Relaxed structures: Im-3m Mo(100) on P4/mbm YB4(001)

5 cells of Mo(100) on 1 of YB4(001), with [012] along [100]; the film is strained by +0.8% and +0.8% in the plane and −0.4% along its normal. The learned potential PET-MAD placed the film on the substrate, for up to three pairs of terminations. DFT then relaxed up to 6 Å on each side of the interface, with the rest of the substrate held and the rest of the film rigid, and the same atoms of each slab alone.

The interface (B48Mo40Y12), relaxed in r2SCAN+rVV10:
100
Lattice="7.0959 0 0 0 7.0959 0 0 0 35.84" pbc="T T F"
Y 2.237 1.313 6.72
Y 5.781 2.237 6.722
Y 1.307 4.857 6.721
Y 4.856 5.792 6.723
B 3.546 3.547 7.194
B 7.094 7.094 7.193
B 5.862 0.274 8.512
B 4.18 0.632 8.521
B 0.276 1.232 8.51
B 3.822 2.313 8.514
B 0.629 2.913 8.521
B 2.311 3.272 8.51
B 4.78 3.823 8.511
B 6.462 4.178 8.519
B 3.271 4.781 8.509
B 6.82 5.86 8.512
B 2.916 6.463 8.52
B 1.233 6.819 8.512
B 3.547 3.548 9.717
B 0.001 7.094 9.718
Y 2.247 1.298 10.512
Y 5.793 2.245 10.512
Y 1.296 4.843 10.511
Y 4.847 5.796 10.513
B 0.001 0 11.327
B 3.548 3.549 11.326
B 5.852 0.269 12.537
B 4.167 0.617 12.533
B 0.268 1.244 12.539
B 3.819 2.299 12.52
B 0.619 2.93 12.521
B 2.303 3.275 12.524
B 4.802 3.819 12.514
B 6.483 4.162 12.52
B 3.284 4.798 12.521
B 6.83 5.849 12.541
B 2.933 6.478 12.527
B 1.248 6.824 12.536
B 3.565 3.549 13.711
B 0.002 7.091 13.746
Y 2.255 1.314 14.526
Y 5.776 2.24 14.515
Y 1.312 4.85 14.517
Y 4.849 5.794 14.544
B 3.587 3.566 15.338
B 7.087 7.074 15.408
B 0.616 2.921 16.272
B 4.167 0.595 16.429
B 2.308 3.199 16.426
B 6.493 4.188 16.374
B 2.884 6.539 16.352
B 0.176 1.231 16.548
B 3.911 2.322 16.526
B 4.803 3.939 16.513
B 3.181 4.842 16.451
B 5.808 0.175 16.586
B 6.877 5.829 16.627
B 1.239 6.835 16.576
B 3.435 3.674 17.839
B 0.602 2.194 17.902
Mo 1.214 4.341 18.072
Mo 4.211 5.825 18.228
Mo 2.778 1.469 18.272
Mo 5.541 2.97 18.397
Mo 7.046 0.125 18.503
Mo 4.856 0.84 19.926
Mo 6.253 5.058 19.927
Mo 2.082 6.471 19.921
Mo 3.438 3.652 20.023
Mo 0.637 2.289 20.063
Mo 7.011 0.107 21.54
Mo 2.757 1.515 21.496
Mo 5.588 2.95 21.521
Mo 1.33 4.395 21.478
Mo 4.18 5.796 21.48
Mo 4.882 0.83 23.027
Mo 3.459 3.674 23.046
Mo 6.291 5.081 23.029
Mo 2.038 6.495 23.031
Mo 0.634 2.241 23.053
Mo 7.011 0.114 24.631
Mo 2.753 1.533 24.631
Mo 5.592 2.952 24.631
Mo 1.334 4.371 24.631
Mo 4.173 5.79 24.631
Mo 4.883 0.825 26.153
Mo 0.626 2.244 26.153
Mo 3.464 3.663 26.153
Mo 6.303 5.083 26.153
Mo 2.045 6.502 26.153
Mo 7.014 0.115 27.807
Mo 2.757 1.534 27.807
Mo 5.595 2.953 27.807
Mo 1.337 4.372 27.807
Mo 4.176 5.791 27.807
Mo 4.89 0.826 29.14
Mo 0.632 2.245 29.14
Mo 3.471 3.664 29.14
Mo 6.309 5.083 29.14
Mo 2.052 6.503 29.14

The strained slab of Im-3m Mo(100) alone (Mo40), relaxed in r2SCAN+rVV10:
40
Lattice="7.0959 0 0 0 7.0959 0 0 0 24" pbc="T T F"
Mo 7.071 0.088 6.7
Mo 2.814 1.507 6.7
Mo 5.652 2.926 6.7
Mo 1.395 4.345 6.7
Mo 4.233 5.765 6.7
Mo 4.94 0.798 8.024
Mo 0.683 2.217 8.024
Mo 3.521 3.636 8.024
Mo 6.359 5.056 8.024
Mo 2.102 6.475 8.024
Mo 7.069 0.088 9.696
Mo 2.811 1.507 9.696
Mo 5.649 2.926 9.696
Mo 1.392 4.346 9.696
Mo 4.23 5.765 9.696
Mo 4.94 0.798 11.177
Mo 0.682 2.217 11.177
Mo 3.521 3.636 11.177
Mo 6.359 5.055 11.177
Mo 2.101 6.474 11.177
Mo 7.068 0.088 12.796
Mo 2.811 1.507 12.796
Mo 5.649 2.926 12.796
Mo 1.391 4.346 12.796
Mo 4.23 5.765 12.796
Mo 4.941 0.8 14.318
Mo 0.683 2.219 14.318
Mo 3.521 3.638 14.318
Mo 6.36 5.057 14.318
Mo 2.102 6.476 14.318
Mo 7.071 0.089 15.972
Mo 2.814 1.508 15.972
Mo 5.652 2.928 15.972
Mo 1.395 4.347 15.972
Mo 4.233 5.766 15.972
Mo 4.947 0.8 17.305
Mo 0.69 2.22 17.305
Mo 3.528 3.639 17.305
Mo 6.366 5.058 17.305
Mo 2.109 6.477 17.305
